Relaxed structures from a DFT study of an N dangling bond (backed by two Al and one Ga) near the interface of SiO2 on the polar faces of Al0.25Ga0.75N

They can include metastable forms and reference structures, such as a clean host or a free molecule. Learned potentials proposed many of the starting structures, and made any amorphous part.

A periodic cell (Al40Ga118H11N150O146Si66, charge -1), relaxed in HSE06:
531
Lattice="11.0371 11.4701 0 -11.9201 11.4701 0 0.8757 -0.6175 24.9292" pbc="T T T"
N -2.981 7.178 0.499
N -9.184 8.84 0.45
N 2.304 8.834 0.46
N -3.427 18.652 0.49
N -6.855 11.06 0.604
N 4.622 11.062 0.609
N -2.074 4.157 0.702
N 3.297 5.711 0.736
N 0.165 6.442 0.727
N -6.057 7.931 0.701
N 5.426 7.933 0.703
N -2.517 15.627 0.694
N 2.853 17.187 0.737
N -0.28 17.913 0.717
N -5.678 16.361 0.756
N 5.799 16.362 0.761
N -1.109 1.129 0.945
N 1.035 3.388 0.872
N -0.719 9.563 0.857
N -3.694 10.319 0.86
N 7.792 10.324 0.856
N -10.034 11.879 0.883
N 1.443 11.883 0.882
N -1.548 12.603 0.946
N -4.695 13.372 0.883
N 6.783 13.377 0.885
N 0.592 14.862 0.866
N -7.783 14.16 0.971
N 3.692 14.164 0.969
N -1.153 21.032 1.076
Ga -1.182 7.71 1.243
Ga -7.403 9.297 1.221
Ga 4.101 9.298 1.228
Ga -1.601 19.246 1.216
Ga -3.448 5.404 1.259
Ga 1.927 7.029 1.28
Ga -4.263 8.51 1.315
Ga 7.239 8.518 1.313
Al 1.058 10.062 1.29
Ga -8.184 12.311 1.328
Ga 3.308 12.317 1.329
Ga -0.767 16.179 1.35
Ga -3.885 16.891 1.252
Ga 1.469 18.514 1.273
Al 0.561 21.521 1.297
Ga -2.46 2.382 1.417
Ga 2.789 3.966 1.439
Ga -0.322 4.692 1.353
Al 5.025 6.173 1.385
Al 9.528 10.816 1.442
Al -1.991 10.854 1.445
Ga 6.366 11.549 1.355
Ga -5.131 11.552 1.361
Ga -2.908 13.868 1.415
Ga 2.344 15.446 1.438
Al 4.575 17.643 1.386
Al 0.59 1.639 1.469
Al 0.152 13.125 1.469
Ga -6.01 14.641 1.511
Ga 5.469 14.639 1.513
N -3.443 5.454 3.249
N -1.202 7.721 3.221
N -7.359 9.224 3.228
N 4.106 9.227 3.23
N -10.321 10.001 3.243
N 1.105 9.982 3.209
N -3.89 16.915 3.245
N -1.654 19.145 3.244
N 0.629 1.645 3.335
N -0.308 4.694 3.298
N 5.007 6.219 3.286
N 1.974 7.014 3.266
N -4.314 8.484 3.264
N 7.16 8.485 3.264
N -2.032 10.794 3.318
N 9.412 10.826 3.342
N -5.143 11.559 3.312
N 6.325 11.562 3.309
N -8.183 12.332 3.3
N 3.283 12.327 3.299
N 0.187 13.111 3.331
N -0.748 16.152 3.296
N 4.567 17.689 3.287
N 1.533 18.485 3.265
N 2.81 4 3.373
N -2.945 13.876 3.359
N 8.53 13.886 3.361
N -6.008 14.677 3.423
N 5.467 14.678 3.424
N 2.367 15.468 3.372
Ga -1.135 20.97 3.737
Ga 1.031 3.434 3.948
Ga -2.088 4.213 3.928
Al 3.265 5.75 3.913
Ga 0.167 6.482 3.878
Ga -2.964 7.223 3.897
Al -6.051 7.989 3.866
Al 5.429 7.99 3.865
Al 2.387 8.758 3.887
Ga -0.694 9.501 3.863
Ga -3.818 10.274 3.916
Ga 7.659 10.279 3.918
Ga -6.905 11.018 3.919
Ga 4.575 11.021 3.92
Ga -9.961 11.797 3.885
Ga 1.509 11.797 3.88
Ga -1.596 12.595 3.929
Ga 9.879 12.596 3.932
Ga 0.589 14.907 3.948
Ga -2.529 15.685 3.924
Al -5.597 16.447 3.922
Al 5.879 16.448 3.923
Al 2.818 17.224 3.91
Ga -0.28 17.951 3.881
Ga -3.403 18.689 3.897
Al 1.953 20.231 3.893
Ga -4.709 13.344 3.97
Ga 6.77 13.342 3.969
Ga -7.795 14.127 3.951
Ga 3.681 14.128 3.951
N 3.234 5.758 5.817
N -6.058 8.026 5.78
N 5.414 8.026 5.779
N 2.404 8.739 5.815
N -0.703 9.513 5.813
N -9.977 11.819 5.835
N 1.497 11.81 5.827
N -5.595 16.444 5.82
N 5.886 16.445 5.82
N 2.795 17.225 5.817
N 1.973 20.203 5.824
N -1.144 20.983 5.766
N 0.997 3.449 5.881
N -2.037 4.219 5.877
N 0.187 6.454 5.855
N -2.954 7.248 5.851
N -3.854 10.309 5.876
N 7.616 10.308 5.881
N -6.878 11.008 5.888
N 4.596 11.009 5.888
N -1.601 12.583 5.866
N 9.879 12.591 5.872
N -4.728 13.31 5.907
N 6.749 13.311 5.907
N -7.803 14.122 5.893
N 3.673 14.12 5.892
N 0.555 14.912 5.881
N -2.479 15.685 5.874
N -0.248 17.916 5.861
N -3.404 18.714 5.855
Al -0.294 4.697 6.45
Al 1.929 6.982 6.42
Al -7.333 9.254 6.447
Al 4.145 9.254 6.445
Ga 1.057 10.032 6.45
Ga -2.047 10.782 6.443
Ga 9.441 10.772 6.413
Al -0.736 16.168 6.449
Al 1.488 18.451 6.421
Ga -1.613 19.226 6.425
Ga 0.603 21.498 6.42
Ga 0.617 1.624 6.465
Ga 2.782 3.959 6.452
Ga -3.398 5.465 6.514
Ga 5.014 6.249 6.496
Ga -1.174 7.744 6.455
Ga -4.303 8.508 6.493
Ga 7.175 8.508 6.49
Al -5.154 11.558 6.479
Al 6.325 11.557 6.48
Ga -8.22 12.311 6.475
Ga 3.258 12.311 6.475
Ga 0.175 13.093 6.466
Ga -2.938 13.87 6.451
Ga 8.541 13.868 6.452
Ga -6.022 14.66 6.485
Ga 5.457 14.658 6.484
Ga 2.339 15.43 6.451
Ga -3.839 16.937 6.513
Ga 4.571 17.719 6.496
N -0.295 4.668 8.335
N 1.931 6.961 8.327
N -0.738 16.134 8.335
N 1.492 18.429 8.329
N 0.648 1.581 8.412
N 2.811 3.92 8.389
N -1.203 7.771 8.403
N -7.296 9.231 8.362
N 4.179 9.23 8.361
N 1.065 10.093 8.417
N -2.04 10.767 8.381
N 9.438 10.767 8.365
N -5.158 11.578 8.377
N 6.317 11.58 8.378
N -8.245 12.355 8.434
N 3.23 12.354 8.433
N 0.207 13.047 8.412
N -2.943 13.854 8.372
N 8.534 13.858 8.373
N -6.054 14.699 8.442
N 5.423 14.7 8.441
N 2.369 15.389 8.388
N -1.645 19.241 8.386
N 0.622 21.562 8.402
N -3.443 5.445 8.469
N 5.062 6.246 8.494
N -4.344 8.482 8.46
N 7.132 8.481 8.459
N -3.885 16.912 8.468
N 4.622 17.717 8.494
Ga 0.117 6.462 8.929
Ga 2.384 8.762 8.905
Al -7.803 14.147 8.932
Al 3.676 14.147 8.932
Ga -0.329 17.934 8.918
Ga 1.94 20.236 8.893
Ga 1.033 3.39 9.027
Ga -2.063 4.165 9.01
Ga 3.28 5.683 9.022
Ga -3.821 10.282 8.993
Ga 7.66 10.283 8.982
Ga -6.915 11.038 9.014
Ga 4.563 11.039 9.014
Al -9.969 11.836 9.02
Al 1.512 11.839 9.033
Ga -1.612 12.572 8.962
Ga 9.866 12.569 8.951
Ga -4.712 13.38 9.014
Ga 6.766 13.38 9.013
Ga 0.591 14.861 9.027
Ga -2.505 15.635 9.009
Ga 2.839 17.152 9.021
Ga -1.147 21.005 9.043
Ga -2.966 7.24 9.099
Al -6.055 8.007 9.145
Al 5.425 8.007 9.143
Ga -0.703 9.536 9.064
Al -5.599 16.422 9.13
Al 5.879 16.422 9.13
Ga -3.404 18.711 9.088
N 2.359 8.689 10.842
N -7.835 14.192 10.772
N 3.645 14.193 10.772
N -0.289 17.957 10.845
N 1.917 20.162 10.835
N -2.045 4.105 10.922
N 0.155 6.487 10.854
N -3.786 10.291 10.912
N 7.692 10.291 10.903
N -1.622 12.586 10.866
N 9.855 12.586 10.858
N -2.487 15.574 10.921
N 0.992 3.308 10.974
N 3.204 5.722 11.008
N -2.944 7.242 11.041
N -6.948 11.019 11.005
N 4.529 11.02 11.006
N -9.937 11.853 10.976
N 1.545 11.854 10.986
N -4.666 13.383 10.963
N 6.812 13.384 10.963
N 0.55 14.779 10.973
N 2.763 17.193 11.008
N -3.386 18.711 11.033
N -1.101 21.046 11.05
N -6.136 8.078 11.138
N 5.342 8.078 11.136
N -0.655 9.578 11.065
N -5.607 16.4 11.094
N 5.872 16.401 11.094
Al 1.433 18.424 11.139
Al 1.876 6.952 11.153
Al 0.544 1.537 11.534
Ga -0.281 4.672 11.511
Ga -10.316 10.045 11.52
Ga 1.17 10.046 11.541
Ga -2.048 10.832 11.524
Ga 9.431 10.831 11.51
Ga -5.129 11.583 11.51
Ga 6.352 11.581 11.505
Ga -8.13 12.458 11.454
Ga 3.353 12.463 11.465
Al 0.104 13.01 11.542
Al -2.899 13.839 11.538
Al 8.58 13.837 11.534
Ga -0.723 16.145 11.507
Ga 2.747 3.89 11.64
Al 3.942 9.331 11.649
Ga -6.099 14.549 11.572
Ga 5.38 14.55 11.57
Ga 2.305 15.362 11.64
Ga -3.318 5.405 11.656
Ga -1.147 7.736 11.727
Ga -4.261 8.542 11.675
Ga 7.22 8.542 11.667
Al -7.54 9.331 11.651
Ga -3.759 16.877 11.652
Ga -1.589 19.207 11.718
Ga 4.973 6.217 11.791
Ga 4.53 17.687 11.792
O -6.827 13.478 13.033
O 4.647 13.476 13.032
O -8.76 9.702 13.107
O 2.703 9.709 13.107
O 0.234 0.946 13.15
H 2.8 3.784 13.165
O -0.1 5.149 13.247
H -0.934 7.852 13.246
O -0.207 12.42 13.158
O -2.605 13.606 13.23
O 8.875 13.605 13.226
H 2.36 15.251 13.163
O -0.541 16.619 13.244
H -1.376 19.323 13.237
O -4.984 11.399 13.279
O 6.493 11.396 13.275
O -2.785 5.255 13.373
O -3.949 8.921 13.442
O 7.529 8.92 13.435
O -3.227 16.725 13.37
O 4.975 6.062 13.621
O 4.537 17.529 13.622
O -2.396 11.045 13.715
O 9.081 11.043 13.713
Si -1.621 12.554 13.935
Si 9.857 12.551 13.93
Si -3.978 10.414 14.025
Si 7.501 10.411 14.02
Si -1.397 5.238 14.18
Si -1.838 16.709 14.178
Si -6.703 13.748 14.64
Si 4.773 13.747 14.641
O 3.28 7.695 14.679
Si -8.461 9.271 14.691
Si 3.01 9.274 14.689
O 2.844 19.162 14.685
O -5.534 14.892 14.788
O 5.941 14.891 14.789
O -7.087 10.052 14.943
O 4.385 10.056 14.935
Si 4.147 6.352 14.97
Si 3.709 17.818 14.971
O -8.179 14.179 15.147
O 3.297 14.173 15.149
O -1.305 4.002 15.213
O 3.008 5.218 15.235
O -1.388 6.548 15.17
O -1.746 15.474 15.212
O 2.57 16.684 15.233
O -1.83 18.019 15.167
O -0.842 1.458 15.463
O -4.547 10.482 15.549
O 6.927 10.475 15.543
O -1.285 12.93 15.469
O -6.294 12.491 15.556
O 5.186 12.49 15.554
O 1.166 3.226 15.675
O 0.724 14.696 15.68
Si 2.697 3.74 15.817
O -9.603 9.548 15.805
O 1.872 9.55 15.808
Si 2.256 15.209 15.819
O -3.719 5.577 15.903
Si -6.089 10.925 15.862
Si 5.388 10.922 15.855
O -4.162 17.05 15.899
Si -0.4 2.945 15.993
Si -0.843 14.418 15.996
Si -4.788 15.538 16.079
Si 6.691 15.534 16.08
O -6.416 6.546 16.337
O 5.059 6.553 16.335
Si -2.528 6.658 16.291
Si -2.969 18.13 16.288
O -2.839 8.253 16.529
O 8.64 8.254 16.527
O -1.003 21.118 16.649
O -0.564 9.649 16.654
O -3.767 14.473 16.737
O 7.713 14.47 16.735
Si 0.966 9.39 17.158
O -5.974 15.724 17.169
O 5.508 15.719 17.175
Si 0.527 20.862 17.157
O 2.976 3.786 17.385
Si -2.009 9.382 17.359
Si 9.472 9.384 17.356
O -6.549 10.583 17.363
O 4.926 10.58 17.356
O 2.539 15.257 17.387
O -0.84 3.041 17.561
O -2.875 10.728 17.64
O 8.604 10.73 17.634
O -1.284 14.516 17.563
Si 5.599 5.75 17.673
O -2.005 6.169 17.742
Si 5.159 17.216 17.676
O -2.449 17.637 17.739
O 1.077 7.935 17.91
O 0.639 19.409 17.914
Si -2.392 2.953 18.07
Si -2.836 14.427 18.071
O -10.042 10.542 18.218
O 1.437 10.535 18.225
O -4.549 6.264 18.5
O 6.927 6.267 18.497
Si 3.132 4.603 18.746
O 4.391 5.626 18.728
Si 2.689 16.075 18.748
O 3.953 17.093 18.732
Si -3.037 5.766 18.924
O -1.602 8.904 18.854
Si -6.532 11.012 18.921
Si 4.946 11.015 18.911
O -3.024 13.049 18.868
O 8.453 13.048 18.868
Si -3.48 17.239 18.924
O -2.044 20.378 18.851
O 1.829 5.537 18.966
Si -3.44 11.503 18.971
Si 8.04 11.501 18.967
O 1.389 17.011 18.965
O -2.876 4.154 19.059
O -7.421 12.358 19.118
O 4.055 12.359 19.108
O -3.324 15.626 19.06
O -5.009 11.405 19.202
O 6.468 11.405 19.193
Si 1.387 7.062 19.27
Si 0.946 18.535 19.276
Si -10.227 11.089 19.748
O 3.392 3.422 19.804
O -7.018 9.725 19.796
O 4.455 9.73 19.79
Si 1.252 11.088 19.753
O 2.945 14.892 19.805
O 2.112 1.166 19.959
O 2.622 7.803 19.996
O 1.674 12.632 19.965
O 2.179 19.273 20.005
Si -8.328 13.316 20.08
Si 3.153 13.317 20.076
Si -1.515 9.835 20.186
Si 9.964 9.836 20.188
O -0.28 10.863 20.169
O 11.198 10.863 20.162
O -2.558 6.485 20.282
O 0.108 6.889 20.271
O -2.804 10.783 20.275
O 8.671 10.781 20.271
O -3.001 17.956 20.28
O -0.338 18.355 20.268
Si -8.201 9.094 20.723
Si 3.276 9.095 20.712
O -9.33 10.248 20.786
O 2.144 10.243 20.795
Si -1.284 7.12 21.058
Si -1.727 18.589 21.061
O -1.422 8.713 21.322
O -1.868 20.18 21.317
O -7.573 13.358 21.5
O 3.916 13.357 21.492
O -6.133 11.218 22.114
O 5.341 11.211 22.114
O -7.839 8.649 22.243
O 3.636 8.641 22.232
O -1.382 6.462 22.564
Si -6.678 12.633 22.611
Si 4.81 12.633 22.604
O -1.833 17.934 22.565
O 5.361 4.204 23.237
O -5.322 8.634 23.18
O 6.123 8.636 23.181
O 1.142 18.763 23.226
O -0.002 4.301 23.304
O 1.566 7.314 23.268
O 4.916 15.655 23.251
O -0.442 15.761 23.294
O -1.252 1.929 23.398
O -2.692 4.107 23.407
O 2.766 4.707 23.359
O -4.072 6.259 23.411
O 7.403 6.261 23.41
O -5.484 13.417 23.38
O -1.698 13.391 23.391
O 6.006 13.412 23.373
O -3.139 15.555 23.387
O 2.323 16.16 23.367
O 1.558 0.895 23.539
Ga -5.462 10.371 23.547
O 1.112 12.335 23.521
O 4.68 6.614 23.567
O -2.734 8.33 23.581
O 8.712 8.346 23.567
Si 2.717 8.374 23.563
O -1.14 10.349 23.647
Ga 6.024 10.373 23.55
O 10.316 10.379 23.574
O -3.716 10.901 23.593
O 7.754 10.91 23.616
O 4.253 18.07 23.554
Si 2.24 19.861 23.56
Ga 1.207 5.572 23.704
Si -2.518 6.744 23.688
O -9.444 9.884 23.654
O 2.043 9.865 23.684
O 3.686 12.148 23.745
Ga -4.897 15.19 23.737
Ga 6.583 15.186 23.741
Ga 0.763 17.044 23.7
Si -2.962 18.238 23.69
Si -1.26 3.466 23.816
O -7.793 12.145 23.752
Si -1.705 14.936 23.806
Ga -0.188 0.583 23.899
Si 4.215 5.078 23.865
Si -5.323 7.233 23.856
Si 6.156 7.237 23.859
Ga -0.633 12.062 23.897
Si 3.77 16.544 23.866
Si -2.612 9.854 24.022
Si 8.882 9.866 24.018
Si -9.199 11.418 24.059
Si 2.29 11.417 24.054
H 1.936 2.739 24.778
H 0.1 9.044 24.767
H -3.859 12.726 24.789
H 7.624 12.724 24.791
H 1.498 14.231 24.772
H -6.819 13.575 24.888
H 4.657 13.583 24.886
